Relaxed surfaces of CaFeTeO6 (C2)

Miller indices refer to the conventional cell with roughly a = 5.2 Å, b = 8.6 Å, c = 5.0 Å, beta = 92.0°. A slab's termination, or an adsorbate's site, needn't be the most stable one. Unless it was free, the lattice is the bulk crystal's, which may come from another functional.

A (001) slab (6 Ca, 6 Fe, 36 O and 6 Te atoms), relaxed in r2SCAN+rVV10 with the first 20 atoms held:
54
Lattice="5.0209 0 0 0.3838 8.9071 0 0 0 30.0351" pbc="T T F"
Ca 2.597 4.337 12.515
Ca 5.3 8.79 12.515
O 0.695 4.363 13.873
O 3.397 8.817 13.873
O 0.83 1.555 13.96
O 3.401 2.66 14.013
O 3.533 6.008 13.96
O 1.083 7.114 14.013
Te 2.445 1.292 15.018
Fe 4.973 2.805 15.018
Te 5.148 5.745 15.018
Fe 2.654 7.258 15.018
O 4.376 4.265 16.022
O 2.057 8.719 16.022
O 1.466 2.603 16.076
O 4.169 7.056 16.076
O 3.933 1.426 16.162
O 1.615 5.879 16.162
Ca 2.517 4.204 17.52
Ca 5.22 8.658 17.52
Ca 2.733 4.321 7.956
O 0.713 4.462 8.729
O 3.662 6.075 8.767
O 1.166 7.216 8.922
O 0.992 1.717 8.963
O 3.548 2.591 8.957
O 3.375 8.759 9.005
Te 5.171 5.896 9.892
Fe 5.115 2.877 10.009
Fe 2.638 7.382 9.987
Te 2.535 1.349 10.089
O 4.471 4.39 10.919
O 1.625 2.812 11.035
O 1.761 6.007 10.975
O 4.238 7.122 11.031
O 1.722 0.028 11.172
O 4.059 1.564 11.177
O 0.702 4.24 18.879
O 3.483 5.825 18.865
O 3.367 2.466 19.042
O 0.949 7.057 19.026
O 0.776 1.362 19.05
O 3.289 8.597 19.061
Te 5.003 5.583 19.964
Fe 2.478 7.117 20.021
Te 2.385 1.211 20.132
Fe 4.954 2.69 20.078
O 4.368 4.133 21.027
O 1.416 2.543 21.118
O 1.47 6.029 21.139
O 3.984 6.818 21.086
O 3.92 1.309 21.24
O 2.102 8.73 21.295
Ca 5.137 8.389 22.048

A (001) slab (8 Ca, 8 Fe, 48 O and 8 Te atoms), relaxed in r2SCAN+rVV10 with the first 22 atoms held:
72
Lattice="5.0209 0 0 0.3838 8.9071 0 0 0 35.0402" pbc="T T F"
Te 2.445 1.292 15.018
Fe 4.973 2.805 15.018
Te 5.148 5.745 15.018
Fe 2.654 7.258 15.018
O 4.376 4.265 16.022
O 2.057 8.719 16.022
O 1.466 2.603 16.076
O 4.169 7.056 16.076
O 3.933 1.426 16.162
O 1.615 5.879 16.162
Ca 2.517 4.204 17.52
Ca 5.22 8.658 17.52
O 0.615 4.231 18.878
O 3.317 8.685 18.878
O 0.75 1.423 18.965
O 3.321 2.528 19.018
O 3.453 5.876 18.965
O 1.003 6.981 19.018
Te 2.365 1.16 20.023
Fe 4.893 2.673 20.023
Te 5.067 5.613 20.023
Fe 2.574 7.126 20.023
Ca 2.727 4.297 7.961
O 0.703 4.451 8.722
O 3.646 6.065 8.757
O 1.148 7.214 8.914
O 0.987 1.705 8.979
O 3.544 2.575 8.974
O 3.362 8.753 9.02
Te 5.158 5.888 9.877
Fe 5.11 2.866 10.022
Fe 2.621 7.378 9.984
Te 2.526 1.342 10.113
O 4.465 4.385 10.913
O 1.623 2.816 11.047
O 1.749 6.003 10.963
O 4.223 7.1 11.028
O 1.71 0.016 11.189
O 4.054 1.549 11.193
Ca 2.638 4.372 12.509
Ca 5.252 8.733 12.514
O 0.693 4.373 13.856
O 3.403 8.809 13.894
O 0.82 1.547 13.969
O 3.396 2.666 14.012
O 3.534 6.014 13.959
O 1.088 7.1 14.003
O 4.3 4.129 21.02
O 1.981 8.592 21.042
O 1.378 2.461 21.082
O 4.095 6.942 21.069
O 3.841 1.314 21.179
O 1.541 5.734 21.161
Ca 2.487 4.004 22.517
Ca 5.098 8.588 22.536
O 3.41 5.68 23.842
O 0.641 4.097 23.867
O 0.872 6.936 24.007
O 0.718 1.231 24.069
O 3.31 2.313 24.054
O 3.218 8.466 24.071
Te 4.934 5.451 24.934
Fe 2.405 6.982 25.001
Fe 4.898 2.558 25.09
Te 2.323 1.075 25.158
O 4.308 4.004 26.015
O 1.36 2.416 26.134
O 1.399 5.896 26.115
O 3.912 6.676 26.064
O 3.862 1.169 26.258
O 2.038 8.59 26.308
Ca 5.069 8.231 27.045
